Relaxed structures from a DFT study of an adatom of F on free-standing monolayer 1T-ZrSe2

They can include metastable forms and reference structures, such as a clean host or a free molecule. Learned potentials proposed many of the starting structures, and made any amorphous part.

A slab (FSe72Zr36, charge -2, net moment 1 μB), relaxed in r2SCAN+rVV10:
109
Lattice="22.7573 0 0 -11.3786 19.7084 0 0 0 19" pbc="T T F"
Se 11.378 4.374 7.142
Se 9.473 7.671 7.144
Se 13.281 7.67 7.141
Se -0.001 10.944 7.14
Se -1.906 14.242 7.148
Se 1.903 14.241 7.144
Se 9.462 1.088 7.171
Se 13.293 1.088 7.175
Se 7.544 4.358 7.193
Se 15.21 4.359 7.195
Se -1.879 7.639 7.206
Se 1.876 7.639 7.208
Se 5.67 7.655 7.164
Se 17.085 7.655 7.17
Se -3.789 10.955 7.15
Se 3.785 10.956 7.15
Se 7.585 10.974 7.16
Se 11.377 11 7.188
Se 15.169 10.974 7.163
Se -5.705 14.265 7.204
Se 5.703 14.266 7.206
Se -3.826 17.521 7.204
Se -0.001 17.517 7.153
Se 3.824 17.52 7.204
Se 5.618 1.072 7.306
Se 17.135 1.074 7.306
Se 3.737 4.337 7.302
Se 19.018 4.336 7.304
Se 9.492 14.308 7.298
Se 13.262 14.309 7.301
Se -0.001 4.329 7.367
Se -7.633 17.548 7.364
Se 7.63 17.549 7.364
Se 1.705 0.989 7.755
Se 21.051 0.989 7.755
Se 11.377 17.741 7.753
Zr 11.379 0 8.715
Zr 9.482 3.288 8.722
Zr 13.272 3.287 8.724
Zr 7.581 6.575 8.719
Zr 11.376 6.574 8.703
Zr 15.173 6.574 8.722
Zr -5.688 9.856 8.712
Zr -1.896 9.858 8.727
Zr 1.898 9.855 8.726
Zr 5.686 9.855 8.712
Zr 9.477 9.857 8.716
Zr 13.275 9.854 8.717
Zr -3.792 13.138 8.725
Zr 0.002 13.136 8.701
Zr 3.793 13.137 8.725
Zr -1.894 16.421 8.727
Zr 1.895 16.421 8.728
Zr 5.688 3.289 8.837
Zr 17.067 3.287 8.84
Zr -3.786 6.573 8.78
Zr 0 6.575 8.833
Zr 3.787 6.574 8.78
Zr -7.584 13.142 8.775
Zr 7.581 13.14 8.776
Zr 11.378 13.136 8.83
Zr -5.691 16.424 8.829
Zr 5.689 16.422 8.829
Zr -3.797 19.705 8.779
Zr 3.798 19.703 8.78
Zr 3.79 0.004 8.995
Zr 18.967 0 8.995
Zr -1.898 3.289 8.996
Zr 1.896 3.292 8.995
Zr 9.482 16.418 8.991
Zr 13.273 16.422 8.991
Zr -0.001 0.002 9.917
Se 7.635 2.196 10.344
Se 11.379 2.189 10.284
Se 15.122 2.195 10.346
Se 5.719 5.515 10.34
Se 9.491 5.483 10.281
Se 13.266 5.482 10.278
Se 17.038 5.517 10.344
Se 11.377 8.749 10.283
Se -3.799 8.797 10.308
Se 0.001 8.816 10.323
Se 3.799 8.798 10.311
Se 7.587 8.758 10.281
Se 15.171 8.76 10.282
Se -5.661 12.02 10.302
Se -1.886 12.05 10.286
Se 5.66 12.02 10.307
Se 9.464 11.998 10.336
Se 13.293 11.999 10.339
Se 1.887 12.05 10.282
Se -3.743 15.299 10.32
Se 0 15.315 10.288
Se 3.744 15.299 10.321
Se -1.862 18.601 10.302
Se 1.862 18.6 10.305
Se -1.93 5.603 10.437
Se 1.93 5.604 10.439
Se -7.491 15.236 10.433
Se 7.49 15.235 10.435
Se -5.562 18.577 10.433
Se 5.563 18.579 10.433
Se 3.882 2.239 10.514
Se 18.877 2.24 10.514
Se 11.379 15.226 10.51
Se 0.001 2.605 10.717
Se -9.128 18.406 10.713
Se 9.126 18.405 10.714
F -0.002 0.004 11.86

A slab (FSe72Zr36, net moment 1 μB), relaxed in r2SCAN+rVV10:
109
Lattice="22.7573 0 0 -11.3786 19.7084 0 0 0 19" pbc="T T F"
Se 16.937 1.185 7.333
Se 13.237 1.123 7.513
Se 15.138 4.427 7.534
Se 3.779 17.494 7.521
Se 5.696 1.121 7.634
Se 9.472 1.121 7.581
Se 21.014 1.115 7.565
Se 11.34 4.424 7.594
Se 18.984 4.409 7.557
Se 13.253 7.698 7.631
Se 17.076 7.678 7.606
Se -3.768 10.926 7.623
Se 15.162 10.95 7.643
Se -5.677 14.218 7.618
Se -1.871 14.21 7.599
Se 1.923 14.192 7.611
Se 7.635 17.389 7.55
Se -7.566 17.517 7.622
Se -3.785 17.522 7.589
Se -0.003 17.512 7.556
Se 3.743 4.349 7.725
Se 0.058 4.366 7.693
Se 7.553 4.405 7.657
Se -1.851 7.647 7.651
Se 1.901 7.642 7.706
Se 5.669 7.667 7.706
Se 9.458 7.705 7.682
Se 0.026 10.918 7.652
Se 3.805 10.932 7.689
Se 7.592 10.983 7.727
Se 11.364 10.975 7.709
Se 5.722 14.183 7.653
Se 13.266 14.23 7.674
Se 1.757 1.002 7.839
Se 9.503 14.357 7.832
Se 11.357 17.532 7.826
Zr 18.809 0.097 8.698
Zr 15.103 0.001 9.048
Zr 11.344 0.006 9.108
Zr 20.841 3.219 9.115
Zr 13.262 3.299 9.106
Zr 17.036 3.35 9.066
Zr -1.87 16.417 9.136
Zr 1.908 16.409 9.115
Zr 5.706 16.458 9.097
Zr 3.776 0.016 9.184
Zr 5.689 3.284 9.244
Zr 9.478 3.294 9.174
Zr -3.771 6.564 9.168
Zr 7.576 6.575 9.248
Zr 11.371 6.581 9.204
Zr 15.152 6.606 9.15
Zr -5.673 9.846 9.181
Zr -1.881 9.845 9.214
Zr 13.271 9.886 9.242
Zr -7.56 13.124 9.211
Zr -3.779 13.132 9.164
Zr 0.012 13.125 9.189
Zr 3.805 13.148 9.233
Zr -9.381 16.402 9.195
Zr -5.638 16.425 9.182
Zr -3.808 19.706 9.169
Zr 1.878 3.235 9.32
Zr -0.009 6.532 9.279
Zr 3.78 6.557 9.276
Zr 1.905 9.838 9.256
Zr 5.689 9.867 9.268
Zr 9.476 9.862 9.288
Zr 7.596 13.176 9.297
Zr 11.352 13.167 9.268
Zr 9.488 16.566 9.508
Zr 11.278 19.539 9.597
F 9.123 18.856 9.705
Se 18.895 2.062 10.545
Se 5.763 18.727 10.526
Se 15.172 2.184 10.621
Se 11.398 2.182 10.694
Se 17.061 5.432 10.692
Se 13.288 5.457 10.717
Se -3.751 15.322 10.728
Se 0.018 15.347 10.713
Se 3.793 15.386 10.713
Se -5.628 18.597 10.747
Se -1.857 18.61 10.703
Se 1.928 18.633 10.654
Se 3.818 2.159 10.822
Se 7.612 2.173 10.757
Se -1.944 5.425 10.752
Se 5.7 5.462 10.82
Se 9.498 5.459 10.772
Se -3.796 8.742 10.753
Se 11.395 8.749 10.804
Se 15.197 8.738 10.757
Se -0.009 8.755 10.808
Se 3.791 8.755 10.833
Se 7.583 8.755 10.833
Se -5.653 12.037 10.753
Se -1.885 12.046 10.754
Se 13.322 12.04 10.805
Se 1.895 12.059 10.785
Se 5.676 12.06 10.834
Se -7.511 15.316 10.771
Se 7.489 15.397 10.841
Se -0.11 2.168 10.87
Se 1.886 5.453 10.856
Se 9.489 12.06 10.854
Se 11.557 15.275 10.921
Se -9.274 18.552 10.857
Se 10.474 17.76 11.667

A slab (FSe72Zr36, net moment 1 μB), relaxed in HSE06:
109
Lattice="22.7534 0 0 -11.3767 19.705 0 0 0 19" pbc="T T F"
Se 16.943 1.176 7.334
Se 13.234 1.12 7.5
Se 15.134 4.421 7.515
Se -0.002 17.507 7.547
Se 3.778 17.487 7.523
Se 5.691 1.127 7.629
Se 9.468 1.122 7.57
Se 21.01 1.114 7.585
Se 11.332 4.421 7.58
Se 18.987 4.405 7.554
Se -1.845 7.642 7.648
Se 13.245 7.694 7.607
Se 17.075 7.674 7.584
Se -3.762 10.922 7.604
Se 15.157 10.947 7.614
Se -5.675 14.217 7.593
Se -1.866 14.206 7.586
Se 1.925 14.187 7.613
Se 7.633 17.387 7.57
Se -7.572 17.518 7.61
Se -3.785 17.521 7.572
Se 0.057 4.363 7.706
Se 3.736 4.351 7.736
Se 7.545 4.408 7.657
Se 1.901 7.64 7.719
Se 5.662 7.667 7.717
Se 9.447 7.704 7.675
Se 0.031 10.915 7.652
Se 3.803 10.93 7.701
Se 7.582 10.982 7.732
Se 11.353 10.973 7.691
Se 5.718 14.181 7.665
Se 13.257 14.233 7.655
Se 1.748 1.006 7.848
Se 9.492 14.358 7.834
Se 11.345 17.535 7.832
Zr 18.802 0.099 8.723
Zr 15.093 0.002 9.037
Zr 17.028 3.354 9.05
Zr 11.336 0.006 9.093
Zr 20.836 3.216 9.128
Zr 13.256 3.298 9.087
Zr 15.145 6.608 9.121
Zr -3.78 13.13 9.139
Zr -1.872 16.414 9.118
Zr 1.904 16.406 9.112
Zr 5.701 16.456 9.106
Zr 3.771 0.016 9.177
Zr 7.564 -0.002 9.155
Zr 5.685 3.284 9.244
Zr 9.474 3.294 9.162
Zr -3.772 6.562 9.154
Zr 7.572 6.573 9.248
Zr 11.367 6.58 9.184
Zr -5.673 9.843 9.151
Zr -1.883 9.843 9.203
Zr 13.266 9.886 9.21
Zr -7.56 13.12 9.178
Zr 0.009 13.122 9.182
Zr 3.801 13.147 9.241
Zr -9.381 16.398 9.185
Zr -5.639 16.422 9.156
Zr 1.876 3.236 9.332
Zr -0.012 6.531 9.284
Zr 3.777 6.556 9.287
Zr 1.901 9.837 9.264
Zr 5.686 9.866 9.277
Zr 9.472 9.859 9.277
Zr 7.591 13.172 9.305
Zr 11.348 13.163 9.251
Zr 9.487 16.558 9.516
Zr 11.277 19.533 9.602
F 9.12 18.859 9.73
Se 18.876 2.075 10.548
Se 5.744 18.728 10.529
Se 15.163 2.188 10.602
Se 1.921 18.633 10.641
Se 7.612 2.169 10.745
Se 11.395 2.182 10.675
Se 17.049 5.436 10.67
Se 13.286 5.459 10.691
Se -3.805 8.744 10.731
Se 15.192 8.737 10.724
Se -5.657 12.035 10.721
Se -1.895 12.046 10.737
Se -7.508 15.307 10.744
Se -3.756 15.317 10.702
Se 0.009 15.346 10.7
Se 3.784 15.385 10.714
Se -5.625 18.587 10.727
Se -1.859 18.605 10.684
Se 3.82 2.153 10.82
Se -1.953 5.431 10.75
Se 5.701 5.46 10.822
Se 9.502 5.457 10.759
Se 11.399 8.748 10.78
Se -0.018 8.758 10.805
Se 3.787 8.755 10.84
Se 7.588 8.753 10.83
Se 13.324 12.033 10.774
Se 1.886 12.06 10.785
Se 5.674 12.059 10.839
Se 9.495 12.055 10.843
Se 7.483 15.392 10.846
Se -9.266 18.545 10.848
Se -0.113 2.17 10.878
Se 1.881 5.454 10.863
Se 11.562 15.265 10.905
Se 10.492 17.736 11.666

A slab (FSe72Zr36, charge +1, net moment 2 μB), relaxed in HSE06:
109
Lattice="22.7534 0 0 -11.3767 19.705 0 0 0 19" pbc="T T F"
Se 0 10.938 7.141
Se -3.79 10.95 7.149
Se 3.79 10.95 7.147
Se -1.905 14.239 7.139
Se 1.906 14.239 7.139
Se 0.001 17.516 7.146
Se 9.457 1.088 7.177
Se 13.297 1.088 7.177
Se 7.536 4.353 7.208
Se 11.377 4.372 7.155
Se 15.217 4.354 7.208
Se -1.878 7.63 7.214
Se 1.878 7.63 7.213
Se 5.668 7.65 7.178
Se 17.085 7.65 7.18
Se 9.472 7.67 7.155
Se 13.282 7.67 7.156
Se 7.588 10.975 7.177
Se 11.377 11.005 7.207
Se 15.166 10.974 7.179
Se -5.709 14.266 7.211
Se 5.71 14.267 7.21
Se -3.831 17.52 7.21
Se 3.833 17.52 7.21
Se 5.605 1.07 7.336
Se 17.149 1.07 7.336
Se 3.727 4.323 7.338
Se 19.027 4.324 7.337
Se 9.499 14.32 7.335
Se 13.256 14.319 7.335
Se 0.001 4.312 7.405
Se -7.644 17.553 7.402
Se 7.646 17.553 7.402
Se 1.7 0.984 7.81
Se 21.056 0.984 7.808
Se 11.378 17.747 7.809
Zr 11.377 0.003 8.711
Zr 9.48 3.286 8.725
Zr 13.274 3.286 8.726
Zr 7.583 6.571 8.725
Zr 11.377 6.571 8.706
Zr 15.171 6.571 8.727
Zr -5.688 9.854 8.714
Zr -1.898 9.855 8.719
Zr 1.898 9.855 8.718
Zr 5.689 9.854 8.712
Zr 9.48 9.856 8.725
Zr 13.274 9.856 8.726
Zr -3.792 13.138 8.717
Zr 0.001 13.14 8.685
Zr 3.794 13.138 8.716
Zr -1.895 16.426 8.716
Zr 1.896 16.426 8.715
Zr 7.578 0 8.783
Zr 15.176 0 8.783
Zr -3.787 6.566 8.787
Zr 0 6.573 8.838
Zr 3.787 6.566 8.785
Zr -7.585 13.145 8.785
Zr 7.585 13.145 8.783
Zr -5.687 16.421 8.835
Zr 5.688 16.423 8.836
Zr 5.689 3.286 8.863
Zr 17.066 3.286 8.862
Zr 11.377 13.139 8.862
Zr -9.475 16.422 9.05
Zr 18.961 -0.002 9.052
Zr -1.893 3.291 9.052
Zr 1.894 3.291 9.055
Zr 9.477 16.423 9.051
Zr -7.582 19.702 9.054
Zr 0.003 0.004 9.946
Se 11.376 2.187 10.285
Se 9.491 5.482 10.281
Se 13.262 5.482 10.282
Se 11.376 8.748 10.282
Se -3.794 8.804 10.304
Se 0 8.829 10.321
Se 3.795 8.805 10.303
Se 7.58 8.762 10.285
Se 15.173 8.763 10.287
Se -5.651 12.021 10.302
Se 5.652 12.021 10.301
Se -1.881 12.054 10.273
Se 1.882 12.054 10.272
Se -3.732 15.295 10.319
Se 0.001 15.313 10.271
Se 3.733 15.295 10.318
Se -1.857 18.593 10.301
Se 1.858 18.593 10.301
Se 7.643 2.192 10.351
Se 15.111 2.192 10.351
Se 5.718 5.526 10.352
Se 17.035 5.525 10.353
Se 9.452 11.994 10.351
Se 13.301 11.994 10.352
Se 18.863 2.249 10.549
Se -1.928 5.627 10.454
Se 1.929 5.629 10.455
Se -7.468 15.225 10.452
Se 7.47 15.225 10.452
Se 11.378 15.214 10.549
Se -5.54 18.563 10.452
Se 5.543 18.565 10.452
Se 3.892 2.248 10.55
Se -0.001 2.626 10.765
Se -9.104 18.394 10.763
Se 9.11 18.398 10.762
F 0.005 0.005 11.861

A slab (FSe72Zr36, charge +1), relaxed in HSE06:
109
Lattice="22.7534 0 0 -11.3767 19.705 0 0 0 19" pbc="T T F"
Se 5.715 1.112 7.441
Se 9.481 1.114 7.395
Se 13.247 1.112 7.441
Se 7.586 4.395 7.43
Se 11.377 4.395 7.43
Se 5.684 7.68 7.44
Se 9.481 7.704 7.431
Se 13.279 7.68 7.44
Se -3.792 10.91 7.417
Se 0.001 10.909 7.417
Se -5.704 14.198 7.432
Se -1.896 14.193 7.382
Se 1.912 14.198 7.432
Se -3.791 17.511 7.405
Se -0.001 17.511 7.405
Se 2.014 1.137 7.527
Se 16.947 1.137 7.526
Se 3.788 4.378 7.499
Se 15.175 4.378 7.498
Se -1.896 7.595 7.488
Se 1.874 7.621 7.464
Se 17.088 7.621 7.464
Se 3.793 10.949 7.452
Se 15.169 10.949 7.452
Se 7.586 11.004 7.5
Se 11.376 11.004 7.5
Se 5.698 14.25 7.549
Se 13.265 14.25 7.549
Se -7.591 17.51 7.542
Se 3.799 17.51 7.541
Se -0.092 4.264 7.674
Se 19.055 4.264 7.674
Se 9.481 14.441 7.803
Se 7.625 17.498 7.88
Se 11.336 17.499 7.881
Se 20.858 0.835 8.218
Zr -1.896 16.378 8.924
Zr 5.73 3.327 9.039
Zr 9.481 3.321 8.996
Zr 13.232 3.327 9.039
Zr 3.832 6.604 9.019
Zr 7.597 6.599 8.983
Zr 11.365 6.599 8.984
Zr 15.131 6.603 9.02
Zr -1.895 9.843 8.985
Zr 1.903 9.853 8.999
Zr 5.702 9.878 9.025
Zr 9.481 9.873 9.036
Zr 13.261 9.878 9.026
Zr 17.059 9.853 9
Zr -3.783 13.11 8.965
Zr -0.008 13.11 8.965
Zr -5.657 16.367 8.974
Zr 1.866 16.367 8.974
Zr -3.726 19.699 8.971
Zr -0.066 19.699 8.971
Zr 0.026 6.592 9.063
Zr 18.936 6.593 9.063
Zr 3.784 13.105 9.058
Zr 15.178 13.105 9.058
Zr 7.607 13.155 9.135
Zr 11.355 13.155 9.134
Zr -7.352 19.696 9.083
Zr 3.56 19.697 9.082
Zr 0.528 0.012 9.225
Zr 18.434 0.011 9.222
Zr 1.967 3.369 9.175
Zr 16.995 3.369 9.174
Zr -9.429 16.34 9.181
Zr 5.638 16.34 9.181
Zr -1.896 3.396 9.471
Zr 9.481 16.532 9.761
Se 9.48 19.276 10.306
Se -1.896 12.024 10.539
Se -3.749 15.293 10.529
Se -0.042 15.293 10.529
Se -1.896 18.573 10.539
Se 3.908 2.196 10.635
Se 7.625 2.177 10.552
Se 11.338 2.177 10.552
Se 15.054 2.195 10.634
Se 5.721 5.502 10.58
Se 9.481 5.489 10.552
Se 13.242 5.502 10.581
Se -3.786 8.773 10.584
Se -0.005 8.773 10.584
Se 3.786 8.765 10.576
Se 7.584 8.751 10.577
Se 11.378 8.75 10.577
Se 15.177 8.765 10.577
Se -5.64 12.013 10.572
Se 1.849 12.013 10.572
Se 5.634 11.993 10.634
Se 13.328 11.993 10.634
Se -7.45 15.273 10.646
Se 3.659 15.273 10.646
Se -5.569 18.567 10.602
Se 1.778 18.567 10.602
Se 1.939 5.549 10.652
Se 17.023 5.548 10.652
Se 9.481 11.994 10.672
Se 0.189 2.238 10.79
Se 18.773 2.238 10.789
Se -1.895 5.605 10.785
Se 7.362 15.18 10.835
Se 11.6 15.18 10.835
Se -9.23 18.575 10.806
Se 5.44 18.576 10.805
F 9.481 17.123 11.618

A slab (FSe72Zr36, net moment 1 μB), relaxed in HSE06:
109
Lattice="22.7534 0 0 -11.3767 19.705 0 0 0 19" pbc="T T F"
Se 5.732 1.116 7.431
Se 9.481 1.117 7.388
Se 13.23 1.116 7.43
Se 7.59 4.403 7.409
Se 11.372 4.403 7.408
Se 5.686 7.688 7.434
Se 9.481 7.712 7.426
Se 13.276 7.688 7.434
Se -3.791 10.917 7.44
Se -0.001 10.916 7.44
Se -1.896 14.199 7.434
Se -3.782 17.497 7.444
Se -0.01 17.497 7.443
Se 2.033 1.133 7.508
Se 16.93 1.132 7.508
Se 3.796 4.383 7.475
Se 15.166 4.383 7.474
Se -1.896 7.602 7.483
Se 1.876 7.629 7.458
Se 17.085 7.629 7.458
Se 3.789 10.956 7.468
Se 7.585 11.011 7.506
Se 11.377 11.011 7.506
Se 15.173 10.956 7.468
Se -5.695 14.204 7.476
Se 1.903 14.204 7.475
Se -0.086 4.263 7.646
Se 19.047 4.263 7.645
Se 5.688 14.25 7.571
Se 13.274 14.25 7.571
Se -7.57 17.497 7.563
Se 3.779 17.497 7.562
Se 9.481 14.44 7.809
Se 7.61 17.489 7.881
Se 11.352 17.489 7.881
Se 20.858 0.823 8.176
Zr 5.748 3.302 9.013
Zr 9.481 3.293 8.971
Zr 13.214 3.302 9.011
Zr 0.03 6.578 9.044
Zr 3.839 6.591 9.007
Zr 7.601 6.585 8.976
Zr 11.361 6.586 8.975
Zr 15.123 6.591 9.006
Zr 18.932 6.578 9.043
Zr -1.896 9.837 9
Zr 1.903 9.85 9.011
Zr 17.059 9.85 9.011
Zr 5.702 9.877 9.029
Zr 9.481 9.871 9.036
Zr 13.26 9.876 9.029
Zr -3.78 13.116 9.005
Zr -0.011 13.116 9.005
Zr -5.64 16.386 9.035
Zr -1.896 16.398 8.997
Zr 1.848 16.386 9.034
Zr -3.709 19.698 9.002
Zr -0.082 19.698 9.001
Zr 1.988 3.353 9.142
Zr 16.974 3.353 9.141
Zr -7.569 13.113 9.085
Zr 3.778 13.113 9.085
Zr 7.603 13.163 9.149
Zr 11.359 13.162 9.149
Zr -7.318 19.696 9.09
Zr 3.527 19.697 9.088
Zr 0.546 0.015 9.211
Zr 18.415 0.015 9.213
Zr -9.412 16.355 9.202
Zr 5.62 16.355 9.201
Zr -1.896 3.377 9.426
Zr 9.481 16.539 9.754
Se 9.481 19.28 10.266
Se 9.481 5.484 10.538
Se 3.913 2.205 10.628
Se 7.627 2.193 10.565
Se 11.336 2.193 10.564
Se 15.049 2.205 10.626
Se 1.942 5.536 10.631
Se 5.723 5.496 10.564
Se 13.239 5.495 10.563
Se 17.02 5.536 10.63
Se 7.586 8.746 10.573
Se 11.376 8.746 10.573
Se -3.788 8.75 10.585
Se -0.003 8.75 10.585
Se 3.789 8.754 10.576
Se 15.173 8.753 10.575
Se -5.644 11.996 10.598
Se -1.896 12.003 10.571
Se 1.853 11.996 10.598
Se 5.639 11.986 10.647
Se 13.322 11.986 10.647
Se -3.751 15.276 10.588
Se -0.04 15.276 10.587
Se -5.569 18.561 10.649
Se -1.895 18.564 10.598
Se 1.778 18.561 10.647
Se 9.481 11.992 10.678
Se -7.459 15.264 10.682
Se 3.667 15.265 10.681
Se 0.189 2.239 10.763
Se 18.772 2.24 10.763
Se -1.896 5.584 10.757
Se 7.369 15.186 10.843
Se 11.592 15.186 10.843
Se -9.228 18.58 10.812
Se 5.436 18.58 10.811
F 9.48 17.148 11.612

A slab (FSe72Zr36, charge +1), relaxed in rev-vdW-DF2:
109
Lattice="22.6628 0 0 -11.3314 19.6266 0 0 0 19" pbc="T T F"
Se 5.691 1.109 7.422
Se 9.443 1.11 7.38
Se 13.196 1.109 7.423
Se 7.557 4.373 7.417
Se 11.33 4.373 7.418
Se 1.868 7.586 7.445
Se 5.66 7.643 7.423
Se 13.225 7.643 7.424
Se 17.017 7.586 7.446
Se 9.443 7.669 7.416
Se -3.781 10.864 7.392
Se 0.003 10.865 7.392
Se 3.779 10.9 7.43
Se 15.106 10.899 7.43
Se -5.685 14.138 7.404
Se -1.889 14.134 7.355
Se 1.908 14.138 7.404
Se -3.777 17.444 7.382
Se 0 17.444 7.382
Se 2.007 1.145 7.491
Se 16.879 1.144 7.494
Se 3.774 4.359 7.483
Se 15.112 4.358 7.485
Se -1.889 7.564 7.465
Se 7.557 10.949 7.477
Se 11.329 10.949 7.478
Se 5.676 14.184 7.519
Se 13.21 14.184 7.519
Se -7.566 17.441 7.51
Se 3.789 17.441 7.511
Se -0.092 4.247 7.649
Se 18.977 4.247 7.65
Se 9.443 14.378 7.764
Se 7.604 17.416 7.836
Se 11.281 17.415 7.835
Se 20.774 0.861 8.176
Zr -1.889 16.311 8.915
Zr 5.704 3.315 9.045
Zr 9.443 3.308 9.009
Zr 13.181 3.315 9.047
Zr 3.815 6.577 9.025
Zr 7.566 6.57 8.988
Zr 11.32 6.571 8.989
Zr 15.071 6.577 9.027
Zr -1.889 9.802 8.98
Zr 1.896 9.815 8.998
Zr 5.678 9.838 9.026
Zr 9.443 9.83 9.043
Zr 13.208 9.837 9.027
Zr 16.99 9.816 8.999
Zr -3.769 13.057 8.959
Zr -0.008 13.058 8.959
Zr -5.636 16.3 8.962
Zr 1.859 16.3 8.963
Zr -3.713 19.622 8.973
Zr -0.064 19.621 8.974
Zr 0.025 6.565 9.062
Zr 18.861 6.566 9.062
Zr 3.772 13.055 9.055
Zr 7.577 13.099 9.121
Zr 11.309 13.098 9.122
Zr 15.114 13.055 9.055
Zr -7.331 19.619 9.079
Zr 3.554 19.62 9.081
Zr 0.515 0.013 9.195
Zr 18.371 0.013 9.198
Zr 1.956 3.356 9.178
Zr 16.93 3.356 9.181
Zr -9.396 16.283 9.162
Zr 5.618 16.283 9.163
Zr -1.888 3.384 9.469
Zr 9.443 16.454 9.754
Se 9.444 19.164 10.317
Se -3.737 15.231 10.543
Se -0.041 15.231 10.543
Se 7.592 2.161 10.58
Se 11.293 2.161 10.581
Se 5.696 5.477 10.609
Se 9.443 5.466 10.582
Se 13.189 5.477 10.61
Se -3.769 8.741 10.603
Se -0.008 8.741 10.603
Se 3.768 8.73 10.601
Se 7.552 8.712 10.602
Se 11.333 8.713 10.603
Se 15.118 8.73 10.602
Se -5.618 11.965 10.59
Se -1.889 11.979 10.555
Se 1.84 11.964 10.59
Se -5.556 18.486 10.619
Se -1.889 18.493 10.56
Se 1.778 18.486 10.62
Se 3.888 2.179 10.656
Se 14.997 2.179 10.658
Se 1.926 5.527 10.677
Se 16.96 5.527 10.678
Se 5.612 11.942 10.652
Se 9.443 11.947 10.689
Se 13.273 11.943 10.653
Se -7.424 15.212 10.657
Se 3.646 15.211 10.658
Se 0.185 2.22 10.805
Se 18.702 2.221 10.806
Se -1.888 5.588 10.808
Se 7.331 15.112 10.844
Se 11.555 15.113 10.843
Se -9.212 18.492 10.812
Se 5.434 18.491 10.814
F 9.442 17.067 11.645

A slab (FSe72Zr36, net moment 1 μB), relaxed in rev-vdW-DF2:
109
Lattice="22.6628 0 0 -11.3314 19.6266 0 0 0 19" pbc="T T F"
Se 9.421 1.079 7.15
Se 13.242 1.079 7.15
Se 11.332 4.354 7.121
Se 5.643 7.622 7.149
Se 9.435 7.639 7.121
Se 13.228 7.639 7.121
Se 17.02 7.622 7.149
Se -3.772 10.909 7.13
Se 0 10.896 7.127
Se 3.771 10.909 7.13
Se 7.554 10.931 7.149
Se 15.109 10.931 7.149
Se -1.897 14.181 7.128
Se 1.897 14.181 7.128
Se 0 17.441 7.13
Se 7.506 4.335 7.171
Se 15.157 4.335 7.171
Se -1.869 7.604 7.189
Se 1.869 7.604 7.189
Se 11.332 10.961 7.171
Se -5.682 14.21 7.19
Se 5.682 14.209 7.19
Se -3.814 17.446 7.19
Se 3.814 17.446 7.19
Se 5.59 1.065 7.294
Se 17.073 1.065 7.294
Se 3.716 4.311 7.294
Se 18.947 4.311 7.294
Se 9.457 14.256 7.294
Se 13.205 14.256 7.294
Se 0.001 4.304 7.357
Se -7.605 17.478 7.358
Se 7.605 17.477 7.357
Se 1.69 0.977 7.752
Se 20.974 0.977 7.751
Se 11.331 17.678 7.752
Zr 11.332 0 8.709
Zr 9.442 3.27 8.709
Zr 13.22 3.27 8.71
Zr 7.551 6.545 8.709
Zr 11.331 6.544 8.694
Zr 15.111 6.545 8.71
Zr -5.664 9.816 8.708
Zr -1.889 9.814 8.723
Zr 1.891 9.815 8.724
Zr 5.664 9.816 8.708
Zr 9.44 9.817 8.709
Zr 13.222 9.817 8.709
Zr -3.778 13.085 8.724
Zr 0 13.086 8.695
Zr 3.779 13.086 8.724
Zr -1.888 16.359 8.724
Zr 1.889 16.358 8.724
Zr 5.665 3.272 8.845
Zr 16.997 3.273 8.845
Zr -3.769 6.54 8.774
Zr 0.001 6.543 8.833
Zr 3.769 6.539 8.775
Zr -7.554 13.094 8.775
Zr 7.554 13.096 8.775
Zr 11.332 13.086 8.845
Zr -5.666 16.357 8.834
Zr 5.667 16.358 8.835
Zr -3.784 19.624 8.775
Zr 3.785 19.623 8.775
Zr 3.778 0.001 9.014
Zr 18.886 0.003 9.011
Zr -1.89 3.274 9.012
Zr 1.888 3.273 9.012
Zr -9.442 16.356 9.012
Zr 9.443 16.357 9.012
Zr 0 0.002 9.934
Se 11.331 2.183 10.294
Se 9.453 5.46 10.285
Se 13.21 5.459 10.286
Se 7.555 8.724 10.293
Se 11.331 8.713 10.285
Se 15.108 8.725 10.293
Se -3.783 8.764 10.318
Se 0 8.788 10.34
Se 3.783 8.765 10.318
Se -5.634 11.971 10.319
Se -1.876 12.003 10.298
Se 1.876 12.003 10.298
Se 5.634 11.97 10.318
Se -3.723 15.235 10.341
Se 3.722 15.235 10.341
Se 0 15.252 10.298
Se -1.851 18.523 10.319
Se 1.851 18.523 10.319
Se 7.611 2.187 10.356
Se 15.052 2.187 10.356
Se 5.698 5.501 10.356
Se 16.965 5.5 10.356
Se 9.418 11.945 10.356
Se 13.244 11.945 10.356
Se 3.87 2.236 10.542
Se 18.794 2.236 10.542
Se -1.923 5.593 10.458
Se 1.923 5.594 10.459
Se -7.451 15.167 10.459
Se 7.45 15.167 10.459
Se 11.332 15.16 10.542
Se -5.527 18.498 10.459
Se 5.527 18.498 10.459
Se 0 2.614 10.747
Se -9.07 18.322 10.748
Se 9.069 18.323 10.747
F -0.001 0.002 11.879
